Relaxed structures: P42/mnm GeO2(100) on P42/mnm MnO2(100)

1 cell of GeO2(100) on 1 of MnO2(100), with [001] along [001]; the film is strained by −0.4% and −0.4% in the plane and +0.4% along its normal. The learned potential PET-MAD placed the film on the substrate, for up to three pairs of terminations. DFT then relaxed up to 6 Å on each side of the interface, with the rest of the substrate held and the rest of the film rigid, and the same atoms of each slab alone.

The interface (8 Ge, 10 Mn and 36 O atoms), relaxed in r2SCAN+rVV10:
54
Lattice="2.8625 0 0 0 4.3807 0 0 0 53.76" pbc="T T F"
O 2.86 2.79 7.186
Mn 1.429 2.264 8.16
O 0.002 1.186 8.931
O 1.431 3.455 9.555
Mn 0 4.377 10.367
O 1.432 0.852 11.213
O 0 3.041 11.725
Mn 1.431 2.19 12.58
O 0 1.333 13.437
O 1.431 3.524 13.913
Mn 0 0 14.77
O 1.431 0.857 15.627
O 0 3.047 16.104
Mn 1.431 2.19 16.961
O 0 1.333 17.818
O 1.431 3.524 18.294
Mn 0 0 19.151
O 1.431 0.857 20.008
O 0 3.047 20.485
Mn 1.431 2.19 21.341
O 0 1.333 22.198
O 1.431 3.524 22.675
Mn 0 0 23.532
O 1.431 0.855 24.39
O 2.862 3.047 24.877
Mn 1.431 2.187 25.731
O 2.862 1.325 26.585
O 1.43 3.511 27.077
Mn 2.862 4.377 27.924
O 1.43 0.851 28.786
O 0 3.047 29.285
Ge 1.431 2.192 30.135
O 0 1.338 30.996
O 1.43 3.527 31.491
Ge 2.862 4.377 32.347
O 1.43 0.849 33.208
O 2.861 3.038 33.692
Ge 1.43 2.189 34.552
O 2.861 1.358 35.429
O 1.43 3.549 35.883
Ge 2.861 4.379 36.76
O 1.43 0.83 37.636
O 2.861 3.02 38.091
Ge 1.43 2.189 38.967
O 2.861 1.358 39.844
O 1.43 3.549 40.298
Ge 2.861 4.379 41.175
O 1.43 0.848 42.031
O 2.861 3.039 42.533
Ge 1.429 2.184 43.384
O 2.86 1.266 44.199
O 1.43 3.378 44.816
Ge 2.858 0.072 45.591
O 1.426 0.596 46.566

The slab of P42/mnm MnO2(100) alone (10 Mn and 20 O atoms), relaxed in r2SCAN+rVV10:
30
Lattice="2.8625 0 0 0 4.3807 0 0 0 35.84" pbc="T T F"
O 2.86 2.79 7.05
Mn 1.429 2.264 8.024
O 0.002 1.186 8.794
O 1.431 3.455 9.418
Mn 0 4.377 10.231
O 1.432 0.852 11.077
O 0 3.041 11.589
Mn 1.431 2.19 12.444
O 0 1.333 13.3
O 1.431 3.524 13.777
Mn 0 0 14.634
O 1.431 0.857 15.491
O 0 3.047 15.968
Mn 1.431 2.19 16.824
O 0 1.333 17.681
O 1.431 3.524 18.158
Mn 0 0 19.015
O 1.431 0.857 19.872
O 0 3.047 20.348
Mn 1.431 2.19 21.205
O 0 1.333 22.062
O 1.431 3.524 22.539
Mn 0 0 23.396
O 1.431 0.857 24.237
O 0 3.054 24.764
Mn 1.431 2.195 25.6
O 0 1.273 26.419
O 1.431 3.394 26.997
Mn 0 0.054 27.739
O 1.431 0.659 28.673

The strained slab of P42/mnm GeO2(100) alone (8 Ge and 16 O atoms), relaxed in r2SCAN+rVV10:
24
Lattice="2.8625 0 0 0 4.3807 0 0 0 30.72" pbc="T T F"
O 2.858 2.786 6.658
Ge 1.427 2.262 7.632
O 2.862 1.187 8.407
O 1.429 3.455 9.025
Ge 2.861 4.374 9.84
O 1.431 0.848 10.69
O 2.862 3.038 11.193
Ge 1.43 2.188 12.049
O 2.862 1.356 12.925
O 1.431 3.547 13.379
Ge 2.862 4.377 14.257
O 1.431 0.829 15.132
O 2.862 3.018 15.588
Ge 1.43 2.188 16.464
O 2.862 1.356 17.34
O 1.431 3.547 17.794
Ge 2.862 4.377 18.672
O 1.431 0.847 19.527
O 2.862 3.037 20.03
Ge 1.43 2.183 20.881
O 2.861 1.264 21.695
O 1.431 3.377 22.313
Ge 2.859 0.071 23.088
O 1.427 0.595 24.062
